Monoclinic WTlOI3Br from first principles

WTlOI3Br was modelled from WTlOBr4 (C2/m; itself a constructed crystal) by replacing 75% of the Br by I in an ordered pattern.

How was it computed?
We optimised the atoms and lattice with plane-wave r2SCAN+rVV10 in our DFT code, keeping the symmetry. We then ran the hybrid HSE06 (our DFT code) and optB86b-vdW (VASP) on the result. For comparison we relaxed it with rVV10 (our DFT code).

Computing times, on virtual CPUs of a shared AMD EPYC server
Method | k-points | One run
r2SCAN+rVV10 (our DFT code) | 10×10×5 | 2.5 min on 2 CPUs
rVV10 (our DFT code) | 10×10×5 | 3.2 min on 1 CPU
optB86b-vdW (VASP) | 10×10×5 | not given
HSE06 (our DFT code) | 8×8×4 | 2.8 min on 8 CPUs
One run is the wall time to compute the 7-atom cell from scratch, at fixed geometry with those k-points, plus any analysis of its bands, orbitals and charges, which differs between methods.

The formation energy's elemental references include the Br2 molecule and the I2 molecule. HSE06 tends to make a metal's bands too wide and its moments too large, so a GGA is often nearer to measurement. The density of states is a broadened average over interpolated bands, and can be 20% or more from the value at the Fermi level itself.

What does the calculation predict?
Property | Method and value
Formation energy (eV/atom) | r2SCAN+rVV10 gives −1.019, rVV10 gives −1.038
Volume per atom (Å³) | r2SCAN+rVV10 gives 29.73, rVV10 gives 30.51
Bulk modulus (GPa) | rVV10 gives 31
Density of states within 0.4 eV of E_F (states/eV per atom) | r2SCAN+rVV10 gives 0.47, HSE06 gives 0.34, rVV10 gives 0.55, optB86b-vdW gives 0.55
Shear modulus (GPa) | rVV10 gives 18

It has no band gap in r2SCAN+rVV10, and the states at the Fermi level are mainly W d and I p. It has none in HSE06 either.

What is known of its stability?
At 0 K, r2SCAN+rVV10 finds it unstable, with imaginary vibration at the zone centre (down to 43i cm⁻¹), though rVV10 finds no imaginary vibration at the zone centre.

Where are the atoms?
Monoclinic, Cm (No. 8), with a = 14.006 Å, b = 3.803 Å, c = 8.221 Å, β = 108.1°
O 2a (0.0005, 0, 0.496)
I 2a (0.3512, 0, 0.189), 2a (0.6487, 0, 0.803), 2a (0.3607, 0, 0.662)
Br 2a (0.6305, 0, 0.340)
W 2a (0.4998, 0, 0.497)
Tl 2a (0.0085, 0, 0.013)